Relaxed structures: monolayer BiOI on Zn(0001)

The learned potential PET-MAD placed the sheet on the contact. DFT then relaxed the sheet and the contact's outer planes.

The sheet on a slab of the contact (Bi16I16O16Zn84), relaxed in r2SCAN+rVV10:
132
Lattice="-7.9689 0 0 -3.9845 -15.9378 0 0 0 30.7161" pbc="T T F"
Zn -9.297 -14.42 6.983
Zn -6.641 -14.42 6.983
Zn -3.985 -14.42 6.983
Zn -10.625 -12.143 6.983
Zn -7.969 -12.143 6.983
Zn -5.313 -12.143 6.983
Zn -9.297 -9.866 6.983
Zn -6.641 -9.866 6.983
Zn -3.985 -9.866 6.983
Zn -7.969 -7.589 6.983
Zn -5.313 -7.589 6.983
Zn -2.656 -7.589 6.983
Zn -6.641 -5.313 6.983
Zn -3.985 -5.313 6.983
Zn -1.328 -5.313 6.983
Zn -7.969 -3.036 6.983
Zn -5.313 -3.036 6.983
Zn -2.656 -3.036 6.983
Zn -6.641 -0.759 6.983
Zn -3.985 -0.759 6.983
Zn -1.328 -0.759 6.983
Zn -10.625 -13.661 9.358
Zn -7.969 -13.661 9.358
Zn -5.313 -13.661 9.358
Zn -9.297 -11.384 9.358
Zn -6.641 -11.384 9.358
Zn -3.984 -11.384 9.358
Zn -7.969 -9.107 9.358
Zn -5.313 -9.107 9.358
Zn -2.656 -9.107 9.358
Zn -9.297 -6.83 9.358
Zn -6.641 -6.83 9.358
Zn -3.984 -6.83 9.358
Zn -7.969 -4.554 9.358
Zn -5.313 -4.554 9.358
Zn -2.656 -4.554 9.358
Zn -6.641 -2.277 9.358
Zn -3.985 -2.277 9.358
Zn -1.328 -2.277 9.358
Zn -5.313 0 9.358
Zn -2.656 0 9.358
Zn 0 0 9.358
Zn -9.297 -14.42 11.69
Zn -6.641 -14.42 11.69
Zn -3.985 -14.42 11.69
Zn -10.625 -12.143 11.69
Zn -7.969 -12.143 11.69
Zn -5.313 -12.143 11.69
Zn -9.297 -9.866 11.69
Zn -6.641 -9.866 11.69
Zn -3.985 -9.866 11.69
Zn -7.969 -7.589 11.69
Zn -5.313 -7.589 11.69
Zn -2.656 -7.589 11.69
Zn -6.641 -5.313 11.69
Zn -3.985 -5.313 11.69
Zn -1.328 -5.313 11.69
Zn -7.969 -3.036 11.69
Zn -5.313 -3.036 11.69
Zn -2.656 -3.036 11.69
Zn -6.641 -0.759 11.69
Zn -3.985 -0.759 11.69
Zn -1.328 -0.759 11.69
Zn -11.951 -15.935 14.09
Zn -9.292 -15.935 14.067
Zn -6.637 -15.935 14.119
Zn -10.62 -13.659 14.085
Zn -7.967 -13.66 14.077
Zn -5.308 -13.66 14.073
Zn -9.292 -11.381 14.071
Zn -6.636 -11.381 14.09
Zn -3.982 -11.381 14.078
Zn -7.967 -9.106 14.09
Zn -5.307 -9.106 14.069
Zn -2.652 -9.106 14.112
Zn -9.293 -6.83 14.071
Zn -6.635 -6.828 14.072
Zn -3.982 -6.828 14.07
Zn -7.968 -4.552 14.077
Zn -5.307 -4.552 14.067
Zn -2.652 -4.552 14.117
Zn -6.635 -2.274 14.07
Zn -3.982 -2.275 14.069
Zn -1.324 -2.274 14.072
I -10.985 -12.494 17.618
I -7 -12.491 17.618
I -7.003 -8.51 17.619
I -3.014 -8.512 17.619
I -7.003 -4.524 17.621
I -3.011 -4.524 17.619
I -7.004 -0.537 17.619
I -3.013 -0.535 17.618
Bi -8.993 -14.484 19.492
Bi -5.008 -14.485 19.491
Bi -8.993 -10.5 19.491
Bi -5.009 -10.502 19.492
Bi -8.992 -6.516 19.49
Bi -5.009 -6.516 19.492
Bi -5.009 -2.531 19.492
Bi -1.023 -2.532 19.49
O -10.985 -14.485 20.705
O -7.001 -14.485 20.704
O -8.993 -12.493 20.704
O -5.008 -12.492 20.705
O -7 -10.501 20.705
O -3.017 -10.501 20.704
O -8.993 -8.508 20.704
O -5.009 -8.508 20.703
O -7 -6.516 20.703
O -3.017 -6.516 20.702
O -8.993 -4.524 20.704
O -5.008 -4.524 20.701
O -7 -2.531 20.703
O -3.017 -2.531 20.702
O -5.008 -0.539 20.702
O -1.024 -0.539 20.704
Bi -10.985 -12.492 21.93
Bi -7.001 -12.493 21.929
Bi -7.001 -8.509 21.929
Bi -3.016 -8.508 21.928
Bi -7.001 -4.524 21.929
Bi -3.016 -4.524 21.928
Bi -7.001 -0.538 21.929
Bi -3.016 -0.539 21.928
I -8.993 -14.486 23.776
I -5.009 -14.486 23.776
I -8.993 -10.5 23.776
I -5.009 -10.5 23.777
I -8.993 -6.516 23.775
I -5.009 -6.516 23.775
I -5.009 -2.532 23.775
I -1.024 -2.532 23.775

The sheet on a slab of the contact (Bi16I16O16Zn105), relaxed in r2SCAN+rVV10:
153
Lattice="-7.9689 0 0 -3.9845 -15.9378 0 0 0 33.0068" pbc="T T F"
Zn -10.625 -13.661 7.041
Zn -7.969 -13.661 7.041
Zn -5.313 -13.661 7.041
Zn -9.297 -11.384 7.041
Zn -6.641 -11.384 7.041
Zn -3.984 -11.384 7.041
Zn -7.969 -9.107 7.041
Zn -5.313 -9.107 7.041
Zn -2.656 -9.107 7.041
Zn -9.297 -6.83 7.041
Zn -6.641 -6.83 7.041
Zn -3.984 -6.83 7.041
Zn -7.969 -4.554 7.041
Zn -5.313 -4.554 7.041
Zn -2.656 -4.554 7.041
Zn -6.641 -2.277 7.041
Zn -3.985 -2.277 7.041
Zn -1.328 -2.277 7.041
Zn -5.313 0 7.041
Zn -2.656 0 7.041
Zn 0 0 7.041
Zn -9.297 -14.42 9.409
Zn -6.641 -14.42 9.409
Zn -3.985 -14.42 9.409
Zn -10.625 -12.143 9.409
Zn -7.969 -12.143 9.409
Zn -5.313 -12.143 9.409
Zn -9.297 -9.866 9.409
Zn -6.641 -9.866 9.409
Zn -3.985 -9.866 9.409
Zn -7.969 -7.589 9.409
Zn -5.313 -7.589 9.409
Zn -2.656 -7.589 9.409
Zn -6.641 -5.313 9.409
Zn -3.985 -5.313 9.409
Zn -1.328 -5.313 9.409
Zn -7.969 -3.036 9.409
Zn -5.313 -3.036 9.409
Zn -2.656 -3.036 9.409
Zn -6.641 -0.759 9.409
Zn -3.985 -0.759 9.409
Zn -1.328 -0.759 9.409
Zn -10.625 -13.661 11.689
Zn -7.969 -13.661 11.689
Zn -5.313 -13.661 11.689
Zn -9.297 -11.384 11.689
Zn -6.641 -11.384 11.689
Zn -3.984 -11.384 11.689
Zn -7.969 -9.107 11.689
Zn -5.313 -9.107 11.689
Zn -2.656 -9.107 11.689
Zn -9.297 -6.83 11.689
Zn -6.641 -6.83 11.689
Zn -3.984 -6.83 11.689
Zn -7.969 -4.554 11.689
Zn -5.313 -4.554 11.689
Zn -2.656 -4.554 11.689
Zn -6.641 -2.277 11.689
Zn -3.985 -2.277 11.689
Zn -1.328 -2.277 11.689
Zn -5.313 0 11.689
Zn -2.656 0 11.689
Zn 0 0 11.689
Zn -9.297 -14.42 13.976
Zn -6.641 -14.42 13.976
Zn -3.985 -14.42 13.976
Zn -10.625 -12.143 13.976
Zn -7.969 -12.143 13.976
Zn -5.313 -12.143 13.976
Zn -9.297 -9.866 13.976
Zn -6.641 -9.866 13.976
Zn -3.985 -9.866 13.976
Zn -7.969 -7.589 13.976
Zn -5.313 -7.589 13.976
Zn -2.656 -7.589 13.976
Zn -6.641 -5.313 13.976
Zn -3.985 -5.313 13.976
Zn -1.328 -5.313 13.976
Zn -7.969 -3.036 13.976
Zn -5.313 -3.036 13.976
Zn -2.656 -3.036 13.976
Zn -6.641 -0.759 13.976
Zn -3.985 -0.759 13.976
Zn -1.328 -0.759 13.976
Zn -10.623 -13.661 16.368
Zn -7.969 -13.662 16.36
Zn -5.311 -13.663 16.356
Zn -9.296 -11.383 16.354
Zn -6.639 -11.382 16.372
Zn -3.984 -11.382 16.362
Zn -7.969 -9.108 16.375
Zn -5.31 -9.108 16.353
Zn -2.655 -9.108 16.402
Zn -9.296 -6.83 16.353
Zn -6.639 -6.829 16.353
Zn -3.984 -6.829 16.352
Zn -7.969 -4.553 16.372
Zn -5.31 -4.553 16.351
Zn -2.655 -4.553 16.411
Zn -6.638 -2.276 16.351
Zn -3.984 -2.277 16.351
Zn -1.327 -2.276 16.354
Zn -5.31 0.001 16.351
Zn -2.655 0.001 16.411
Zn 0 0.001 16.376
I -10.981 -12.493 19.875
I -6.995 -12.49 19.875
I -6.998 -8.509 19.876
I -3.009 -8.512 19.875
I -6.999 -4.522 19.877
I -3.006 -4.523 19.876
I -6.999 -0.536 19.876
I -3.008 -0.534 19.875
Bi -8.989 -14.482 21.747
Bi -5.003 -14.484 21.746
Bi -8.988 -10.499 21.746
Bi -5.004 -10.501 21.747
Bi -8.987 -6.515 21.745
Bi -5.005 -6.516 21.747
Bi -5.005 -2.53 21.747
Bi -1.018 -2.53 21.745
O -10.98 -14.483 22.959
O -6.997 -14.484 22.958
O -8.988 -12.492 22.959
O -5.004 -12.491 22.959
O -6.996 -10.5 22.959
O -3.012 -10.5 22.958
O -8.988 -8.508 22.958
O -5.004 -8.507 22.956
O -6.995 -6.515 22.957
O -3.012 -6.515 22.956
O -8.988 -4.523 22.957
O -5.004 -4.523 22.955
O -6.995 -2.53 22.957
O -3.013 -2.53 22.956
O -5.004 -0.538 22.956
O -1.019 -0.538 22.958
Bi -10.981 -12.491 24.183
Bi -6.996 -12.493 24.183
Bi -6.996 -8.509 24.183
Bi -3.011 -8.507 24.182
Bi -6.996 -4.523 24.183
Bi -3.011 -4.523 24.181
Bi -6.996 -0.537 24.183
Bi -3.011 -0.538 24.182
I -8.989 -14.485 26.028
I -5.004 -14.485 26.028
I -8.989 -10.499 26.028
I -5.004 -10.499 26.028
I -8.988 -6.515 26.027
I -5.004 -6.515 26.027
I -5.004 -2.531 26.027
I -1.02 -2.531 26.027
